Relaxed crystal structures

CaGa2O4 (P21/c), relaxed in r2SCANh:
{"group": "P2_1/c", "cell": {"a": 7.957, "b": 8.793, "c": 10.566, "beta": 94.88}, "sites": [["Ca", "4e", -0.0007, 0.213, 0.1296], ["Ca", "4e", 0.4615, 0.2364, 0.1465], ["Ga", "4e", 0.1751, 0.5541, 0.1392], ["Ga", "4e", 0.2353, 0.0589, 0.3697], ["Ga", "4e", 0.2899, 0.6096, 0.6176], ["Ga", "4e", 0.3011, 0.0953, 0.8907], ["O", "4e", 0.0286, 0.5279, 0.8255], ["O", "4e", 0.1372, 0.7424, 0.0702], ["O", "4e", 0.2089, 0.0701, 0.0439], ["O", "4e", 0.2318, 0.2452, 0.2861], ["O", "4e", 0.2751, 0.0844, 0.5409], ["O", "4e", 0.2756, 0.5862, 0.3027], ["O", "4e", 0.371, 0.5639, 0.782], ["O", "4e", 0.4872, 0.6633, 0.5528]]}

MgGa2O4 (P21/c), relaxed in r2SCANh:
{"group": "P2_1/c", "cell": {"a": 7.502, "b": 8.467, "c": 10.455, "beta": 90.5}, "sites": [["Mg", "4e", -0.026, 0.2098, 0.0947], ["Mg", "4e", 0.4264, 0.261, 0.1363], ["Ga", "4e", 0.1494, 0.5492, 0.1485], ["Ga", "4e", 0.2681, 0.0418, 0.375], ["Ga", "4e", 0.2852, 0.6105, 0.6222], ["Ga", "4e", 0.3094, 0.096, 0.9023], ["O", "4e", 0.0561, 0.5663, 0.8514], ["O", "4e", 0.1121, 0.7476, 0.0832], ["O", "4e", 0.1976, 0.0853, 0.0631], ["O", "4e", 0.2732, 0.2351, 0.2942], ["O", "4e", 0.2998, 0.0654, 0.5471], ["O", "4e", 0.2152, 0.5777, 0.3177], ["O", "4e", 0.4065, 0.5877, 0.7748], ["O", "4e", 0.476, 0.6574, 0.5193]]}

CaIn2O4 (P21/c), relaxed in r2SCANh:
{"group": "P2_1/c", "cell": {"a": 7.186, "b": 9.463, "c": 11.41, "beta": 93.34}, "sites": [["Ca", "4e", 0.0004, 0.2667, 0.1134], ["Ca", "4e", 0.4602, 0.2519, 0.114], ["In", "4e", 0.2648, 0.5836, 0.1487], ["In", "4e", 0.2688, 0.101, 0.3628], ["In", "4e", 0.2991, 0.5978, 0.6405], ["In", "4e", 0.1369, 0.0778, 0.868], ["O", "4e", 0.0759, 0.5361, 0.7695], ["O", "4e", 0.0776, 0.7611, 0.0873], ["O", "4e", 0.2304, 0.0829, 0.0441], ["O", "4e", 0.2379, 0.2725, 0.2555], ["O", "4e", 0.2226, 0.0817, 0.5359], ["O", "4e", 0.2509, 0.6259, 0.3285], ["O", "4e", 0.4633, 0.5336, 0.7904], ["O", "4e", 0.4573, 0.7723, 0.5796]]}

CaAl2O4 (P21/c), relaxed in r2SCANh:
{"group": "P2_1/c", "cell": {"a": 7.926, "b": 8.588, "c": 10.251, "beta": 94.98}, "sites": [["Ca", "4e", 0.0012, 0.2143, 0.1279], ["Ca", "4e", 0.4652, 0.2412, 0.1462], ["Al", "4e", 0.1788, 0.5559, 0.139], ["Al", "4e", 0.2253, 0.0591, 0.3681], ["Al", "4e", 0.2934, 0.6082, 0.6162], ["Al", "4e", 0.3042, 0.0975, 0.8901], ["O", "4e", 0.021, 0.5149, 0.8295], ["O", "4e", 0.1513, 0.7423, 0.0727], ["O", "4e", 0.2151, 0.0652, 0.0393], ["O", "4e", 0.2302, 0.2443, 0.2923], ["O", "4e", 0.2702, 0.0779, 0.5375], ["O", "4e", 0.285, 0.5749, 0.2972], ["O", "4e", 0.3491, 0.5664, 0.7824], ["O", "4e", 0.4885, 0.6576, 0.5614]]}

SrGa2O4 (P21/c), relaxed in r2SCANh:
{"group": "P2_1/c", "cell": {"a": 8.371, "b": 8.973, "c": 10.666, "beta": 94.01}, "sites": [["Sr", "4e", 0.004, 0.212, 0.3694], ["Sr", "4e", 0.4641, 0.7377, 0.1508], ["Ga", "4e", 0.1779, 0.056, 0.1402], ["Ga", "4e", 0.2201, 0.5644, 0.3696], ["Ga", "4e", 0.2946, 0.1077, 0.6205], ["Ga", "4e", 0.3042, 0.5948, 0.8901], ["O", "4e", 0.021, 0.011, 0.8209], ["O", "4e", 0.1531, 0.2437, 0.076], ["O", "4e", 0.2174, 0.5644, 0.0417], ["O", "4e", 0.2263, 0.7493, 0.293], ["O", "4e", 0.2596, 0.5852, 0.5393], ["O", "4e", 0.2831, 0.0786, 0.2981], ["O", "4e", 0.3509, 0.0587, 0.7857], ["O", "4e", 0.4904, 0.1603, 0.567]]}

CaIn2O4 (Pnma), relaxed in r2SCANh:
{"group": "Pnma", "cell": {"a": 9.633, "b": 3.21, "c": 11.291}, "sites": [["Ca", "4c", 0.2445, 0.25, 0.1522], ["In", "4c", 0.0691, 0.25, 0.3866], ["In", "4c", 0.0836, 0.25, 0.8943], ["O", "4c", 0.0872, 0.25, 0.5746], ["O", "4c", 0.2936, 0.25, 0.8232], ["O", "4c", 0.3746, 0.25, 0.5264], ["O", "4c", 0.4741, 0.25, 0.2828]]}
